Relaxed structures: Pt(001) on Y2Si2O7(110) (thortveitite structure)

The metal film is strained to fit the substrate, and the learned potential PET-MAD placed it. DFT then relaxed the substrate's upper half and the film's two nearest planes, with the rest of the film rigid.

The substrate's slab alone (42 O, 12 Si and 12 Y atoms), relaxed in r2SCAN+rVV10:
66
Lattice="-5.4163 5.6046 0 -8.7345 -5.6046 0 0 0 28.5823" pbc="T T F"
O -8.467 -4.874 5.5
O -9.166 0.73 5.5
O -4.449 0.73 5.5
O -11.657 -2.577 5.725
O -6.94 -2.577 5.725
O -7.64 3.027 5.725
Y -10.685 -0.68 6.073
Y -5.968 -0.68 6.073
Y -1.251 -0.68 6.073
Si -7.618 -3.858 6.428
Si -8.317 1.747 6.428
Si -3.6 1.747 6.428
O -11.913 0.748 7.148
O -7.196 0.748 7.148
O -2.479 0.748 7.148
O -8.536 -3.304 7.691
O -9.236 2.3 7.691
O -4.519 2.3 7.691
O -10.031 -1.093 8.093
O -5.314 -1.093 8.093
O -6.013 4.511 8.093
Si -9.162 -2.289 8.805
Si -4.444 -2.289 8.805
Si -5.144 3.315 8.805
Y -11.519 0.303 9.303
Y -6.802 0.303 9.303
Y -2.085 0.303 9.303
O -10.11 -3.239 9.723
O -5.394 -3.239 9.723
O -7.989 -1.587 9.692
O -3.272 -1.587 9.692
O -6.093 2.366 9.723
O -3.971 4.018 9.692
O -7.539 -4.576 10.86
O -8.239 1.028 10.86
O -3.522 1.028 10.86
O -10.401 -0.562 11.071
O -5.684 -0.562 11.07
O -0.967 -0.562 11.071
Y -11.548 -2.506 11.366
Y -6.831 -2.506 11.366
Y -7.531 3.099 11.366
Si -13.88 0.13 11.861
Si -9.163 0.13 11.861
Si -4.446 0.13 11.861
O -13.004 -1.055 12.581
O -8.287 -1.055 12.581
O -3.57 -1.055 12.581
O -9.002 -4.381 12.953
O -9.701 1.223 12.953
O -4.984 1.223 12.953
O -11.091 -2.905 13.512
O -6.374 -2.905 13.512
O -7.074 2.7 13.512
Si -9.942 -3.876 14.223
Si -10.641 1.729 14.223
Si -5.924 1.728 14.223
Y -12.301 -1.456 14.583
Y -7.584 -1.456 14.583
Y -2.867 -1.456 14.583
O -11.289 0.424 14.91
O -6.572 0.424 14.91
O -1.855 0.424 14.91
O -9.115 -2.854 15.165
O -9.815 2.751 15.165
O -5.098 2.751 15.165

The strained film alone (40 Pt atoms), relaxed in r2SCAN+rVV10:
40
Lattice="-5.4163 5.6046 0 -8.7345 -5.6046 0 0 0 28.5823" pbc="T T F"
Pt -8.169 -4.015 17.383
Pt -10.877 -1.212 17.383
Pt -8.047 -1.212 17.383
Pt -5.217 -1.212 17.383
Pt -2.387 -1.212 17.383
Pt -10.755 1.59 17.383
Pt -7.925 1.59 17.383
Pt -5.095 1.59 17.383
Pt -2.265 1.59 17.383
Pt -4.973 4.392 17.383
Pt -9.52 -2.61 19.25
Pt -6.69 -2.61 19.25
Pt -12.229 0.192 19.25
Pt -9.398 0.192 19.25
Pt -6.568 0.192 19.25
Pt -3.738 0.192 19.25
Pt -0.908 0.192 19.25
Pt -9.276 2.994 19.25
Pt -6.446 2.994 19.25
Pt -3.616 2.994 19.25
Pt -8.163 -4.007 21.137
Pt -10.871 -1.205 21.137
Pt -8.041 -1.205 21.137
Pt -5.21 -1.205 21.137
Pt -2.38 -1.205 21.137
Pt -10.749 1.598 21.137
Pt -7.918 1.598 21.137
Pt -5.088 1.598 21.137
Pt -2.258 1.598 21.137
Pt -4.966 4.4 21.137
Pt -9.517 -2.606 23.1
Pt -6.686 -2.606 23.1
Pt -12.225 0.197 23.1
Pt -9.394 0.197 23.1
Pt -6.564 0.197 23.1
Pt -3.734 0.197 23.1
Pt -0.904 0.197 23.1
Pt -9.272 2.999 23.1
Pt -6.442 2.999 23.1
Pt -3.612 2.999 23.1
